Relaxed crystal structures

NdPdTl (P-62m), relaxed in r2SCAN:
{"group": "P-62m", "cell": {"a": 7.908, "c": 3.916}, "sites": [["Nd", "3f", 0.4046, 0, 0], ["Pd", "1a", 0, 0, 0], ["Pd", "2d", "1/3", "2/3", 0.5], ["Tl", "3g", 0.7368, 0, 0.5]]}

PdAuAl (P4/mmm), relaxed in r2SCAN:
{"group": "P4/mmm", "cell": {"a": 3.047, "c": 19.848}, "sites": [["Pd", "1a", 0, 0, 0], ["Al", "2h", 0.5, 0.5, 0.0767], ["Pd", "2g", 0, 0, 0.1539], ["Al", "2h", 0.5, 0.5, 0.2305], ["Au", "2g", 0, 0, 0.3105], ["Au", "2h", 0.5, 0.5, 0.4103], ["Pd", "1b", 0, 0, 0.5]]}

PdAuBe (P4/mmm), relaxed in r2SCAN:
{"group": "P4/mmm", "cell": {"a": 2.856, "c": 19.57}, "sites": [["Pd", "1a", 0, 0, 0], ["Be", "2h", 0.5, 0.5, 0.0715], ["Pd", "2g", 0, 0, 0.142], ["Be", "2h", 0.5, 0.5, 0.2128], ["Au", "2g", 0, 0, 0.2873], ["Au", "2h", 0.5, 0.5, 0.3992], ["Pd", "1b", 0, 0, 0.5]]}

PdPtBe (P4/mmm), relaxed in r2SCAN:
{"group": "P4/mmm", "cell": {"a": 2.777, "c": 19.483}, "sites": [["Pd", "1a", 0, 0, 0], ["Be", "2h", 0.5, 0.5, 0.074], ["Pd", "2g", 0, 0, 0.1449], ["Be", "2h", 0.5, 0.5, 0.2246], ["Pt", "2g", 0, 0, 0.291], ["Pt", "2h", 0.5, 0.5, 0.3991], ["Pd", "1b", 0, 0, 0.5]]}

PdAuBe (P4mm), relaxed in r2SCAN:
{"group": "P4mm", "cell": {"a": 2.852, "c": 19.6}, "sites": [["Pd", "1a", 0, 0, 0], ["Be", "1b", 0.5, 0.5, 0.0716], ["Pd", "1a", 0, 0, 0.1419], ["Be", "1b", 0.5, 0.5, 0.2143], ["Au", "1a", 0, 0, 0.2876], ["Pd", "1b", 0.5, 0.5, 0.3905], ["Au", "1a", 0, 0, 0.4921], ["Au", "1b", 0.5, 0.5, 0.6007], ["Au", "1a", 0, 0, 0.713], ["Be", "1b", 0.5, 0.5, 0.7874], ["Pd", "1a", 0, 0, 0.8581], ["Be", "1b", 0.5, 0.5, 0.9285]]}

PdCuBe (P4/mmm), relaxed in r2SCAN:
{"group": "P4/mmm", "cell": {"a": 2.781, "c": 17.494}, "sites": [["Pd", "1a", 0, 0, 0], ["Be", "2h", 0.5, 0.5, 0.0826], ["Pd", "2g", 0, 0, 0.1626], ["Be", "2h", 0.5, 0.5, 0.2461], ["Cu", "2g", 0, 0, 0.3165], ["Cu", "2h", 0.5, 0.5, 0.4023], ["Pd", "1b", 0, 0, 0.5]]}

PdPtBe (P4/mmm), relaxed in r2SCAN:
{"group": "P4/mmm", "cell": {"a": 2.762, "c": 19.739}, "sites": [["Pd", "1a", 0, 0, 0], ["Be", "2h", 0.5, 0.5, 0.0772], ["Pt", "2g", 0, 0, 0.1439], ["Pd", "2h", 0.5, 0.5, 0.2514], ["Be", "2g", 0, 0, 0.3259], ["Pt", "2h", 0.5, 0.5, 0.3951], ["Pd", "1b", 0, 0, 0.5]]}
